Relaxed structures: Re(0001) on NbN(001) (rock salt structure)

The metal film is strained to fit the substrate, and the learned potential PET-MAD placed it. DFT then relaxed the substrate's upper half and the film's two nearest planes, with the rest of the film rigid.

The substrate's slab alone (40 N and 40 Nb atoms), relaxed in r2SCAN+rVV10:
80
Lattice="3.1134 9.3404 0 -9.3404 3.1134 0 0 0 27.2369" pbc="T T F"
N -4.687 1.564 5.5
N -1.573 1.564 5.5
N -7.8 4.677 5.5
N -4.687 4.677 5.5
N -1.573 4.677 5.5
N 1.54 4.677 5.5
N -4.687 7.791 5.5
N -1.573 7.791 5.5
N 1.54 7.791 5.5
N -4.687 10.904 5.5
Nb -0.018 0.006 5.794
Nb -6.245 3.12 5.794
Nb -3.132 3.12 5.794
Nb -0.018 3.119 5.794
Nb -6.245 6.233 5.794
Nb -3.132 6.233 5.794
Nb -0.018 6.233 5.794
Nb -6.245 9.346 5.794
Nb -3.132 9.346 5.794
Nb -0.018 9.346 5.794
N 0 0 7.846
Nb -4.67 1.557 7.847
Nb -1.557 1.557 7.847
N -6.227 3.114 7.846
N -3.113 3.114 7.846
N 0 3.114 7.846
Nb -7.784 4.67 7.847
Nb -4.67 4.67 7.847
Nb -1.557 4.67 7.847
Nb 1.557 4.67 7.847
N -6.227 6.227 7.846
N -3.113 6.227 7.846
N 0 6.227 7.846
Nb -4.67 7.784 7.847
Nb -1.557 7.784 7.847
Nb 1.557 7.784 7.847
N -6.227 9.34 7.846
N -3.113 9.34 7.846
N 0 9.34 7.846
Nb -4.67 10.897 7.847
N -4.511 1.555 10.037
N -1.727 1.562 10.037
N -7.628 4.667 10.038
N -4.843 4.674 10.038
N -1.404 4.673 10.037
N 1.384 4.665 10.036
N -4.518 7.791 10.038
N -1.723 7.779 10.039
N 1.713 7.788 10.036
N -4.84 10.895 10.036
Nb -0.009 0.16 10.132
Nb -6.229 2.952 10.131
Nb -0.006 2.953 10.132
Nb -3.127 3.277 10.13
Nb -3.125 6.068 10.136
Nb -6.237 6.389 10.133
Nb 0 6.386 10.131
Nb -6.244 9.181 10.13
Nb -0.004 9.181 10.134
Nb -3.118 9.502 10.135
Nb -1.528 1.555 12.109
Nb -7.818 4.669 12.109
Nb -4.648 4.678 12.108
Nb -1.597 4.674 12.107
Nb -7.755 7.776 12.108
Nb -4.702 7.774 12.108
Nb -1.534 7.792 12.109
Nb 1.518 7.79 12.108
Nb -4.64 10.899 12.107
Nb -1.587 10.89 12.108
N -6.229 3.129 12.398
N -3.119 3.098 12.395
N -0.008 3.132 12.401
N -6.234 6.206 12.407
N -3.115 6.246 12.407
N -0.005 6.211 12.394
N -3.124 9.322 12.405
N -6.231 9.356 12.392
N -0.004 9.361 12.408
N -6.229 12.435 12.403

The substrate's slab alone (40 N and 40 Nb atoms), relaxed in r2SCAN+rVV10:
80
Lattice="3.1134 9.3404 0 -9.3404 3.1134 0 0 0 27.2369" pbc="T T F"
N -4.687 1.564 5.5
N -1.573 1.564 5.5
N -7.8 4.677 5.5
N -4.687 4.677 5.5
N -1.573 4.677 5.5
N 1.54 4.677 5.5
N -4.687 7.791 5.5
N -1.573 7.791 5.5
N 1.54 7.791 5.5
N -4.687 10.904 5.5
Nb -0.018 0.006 5.794
Nb -6.245 3.12 5.794
Nb -3.132 3.12 5.794
Nb -0.018 3.119 5.794
Nb -6.245 6.233 5.794
Nb -3.132 6.233 5.794
Nb -0.018 6.233 5.794
Nb -6.245 9.346 5.794
Nb -3.132 9.346 5.794
Nb -0.018 9.346 5.794
N 0 0 7.846
Nb -4.67 1.557 7.847
Nb -1.557 1.557 7.847
N -6.227 3.114 7.846
N -3.113 3.114 7.846
N 0 3.114 7.846
Nb -7.784 4.67 7.847
Nb -4.67 4.67 7.847
Nb -1.557 4.67 7.847
Nb 1.557 4.67 7.847
N -6.227 6.227 7.846
N -3.113 6.227 7.846
N 0 6.227 7.846
Nb -4.67 7.784 7.847
Nb -1.557 7.784 7.847
Nb 1.557 7.784 7.847
N -6.227 9.34 7.846
N -3.113 9.34 7.846
N 0 9.34 7.846
Nb -4.67 10.897 7.847
N -4.692 1.563 10.05
N -1.579 1.563 10.049
N -7.806 4.676 10.049
N -4.692 4.676 10.05
N -1.579 4.676 10.049
N 1.535 4.677 10.049
N -4.692 7.79 10.049
N -1.579 7.79 10.049
N 1.535 7.79 10.049
N -4.692 10.903 10.05
Nb -6.25 3.118 10.189
Nb -3.136 3.118 10.189
Nb -0.023 3.118 10.189
Nb -6.25 6.231 10.189
Nb -3.136 6.232 10.189
Nb -0.023 6.232 10.189
Nb -6.25 9.345 10.189
Nb -3.136 9.345 10.189
Nb -0.023 9.345 10.189
Nb 3.09 9.345 10.189
Nb -1.561 1.552 12.155
Nb -7.788 4.666 12.155
Nb -4.675 4.666 12.155
Nb -1.561 4.666 12.155
Nb 1.552 4.666 12.155
Nb -4.675 7.779 12.155
Nb -1.561 7.779 12.155
Nb 1.552 7.779 12.155
Nb -4.675 10.893 12.155
Nb -1.561 10.893 12.155
N -6.231 3.111 12.47
N -3.118 3.111 12.47
N -0.005 3.111 12.47
N -6.231 6.224 12.47
N -3.118 6.224 12.47
N -0.005 6.224 12.47
N -6.231 9.338 12.47
N -3.118 9.338 12.47
N -0.005 9.338 12.47
N 3.109 9.338 12.47

The strained film alone (60 Re atoms), relaxed in r2SCAN+rVV10:
60
Lattice="3.1134 9.3404 0 -9.3404 3.1134 0 0 0 27.2369" pbc="T T F"
Re 0.214 1.167 14.691
Re -2.484 1.374 14.691
Re -1.032 3.657 14.691
Re -3.73 3.865 14.691
Re -6.428 4.072 14.691
Re 0.421 5.941 14.691
Re -2.277 6.148 14.691
Re -4.975 6.356 14.691
Re -7.674 6.563 14.691
Re 1.874 8.224 14.691
Re -0.824 8.431 14.691
Re -3.522 8.639 14.691
Re -6.221 8.846 14.691
Re -2.069 10.922 14.691
Re -4.768 11.13 14.691
Re -1.089 2.071 16.794
Re -3.788 2.279 16.794
Re -6.486 2.487 16.794
Re 0.364 4.355 16.794
Re -2.335 4.562 16.794
Re -5.033 4.77 16.794
Re -7.731 4.977 16.794
Re 1.817 6.638 16.794
Re -0.882 6.845 16.794
Re -3.58 7.053 16.794
Re -6.278 7.261 16.794
Re 0.571 9.129 16.794
Re -2.127 9.336 16.794
Re -4.825 9.544 16.794
Re -6.071 12.035 16.794
Re 0.195 1.157 19.098
Re -2.503 1.365 19.098
Re -1.05 3.648 19.098
Re -3.749 3.855 19.098
Re -6.447 4.063 19.098
Re 0.403 5.931 19.098
Re -2.296 6.139 19.098
Re -4.994 6.346 19.098
Re -7.692 6.554 19.098
Re 1.855 8.214 19.098
Re -0.843 8.422 19.098
Re -3.541 8.629 19.098
Re -6.24 8.837 19.098
Re -2.088 10.912 19.098
Re -4.787 11.12 19.098
Re -1.12 2.056 21.323
Re -3.818 2.264 21.323
Re -6.516 2.472 21.323
Re 0.333 4.34 21.323
Re -2.365 4.547 21.323
Re -5.063 4.755 21.323
Re -7.762 4.962 21.323
Re 1.786 6.623 21.323
Re -0.912 6.83 21.323
Re -3.61 7.038 21.323
Re -6.309 7.246 21.323
Re 0.541 9.114 21.323
Re -2.158 9.321 21.323
Re -4.856 9.529 21.323
Re -6.101 12.02 21.323
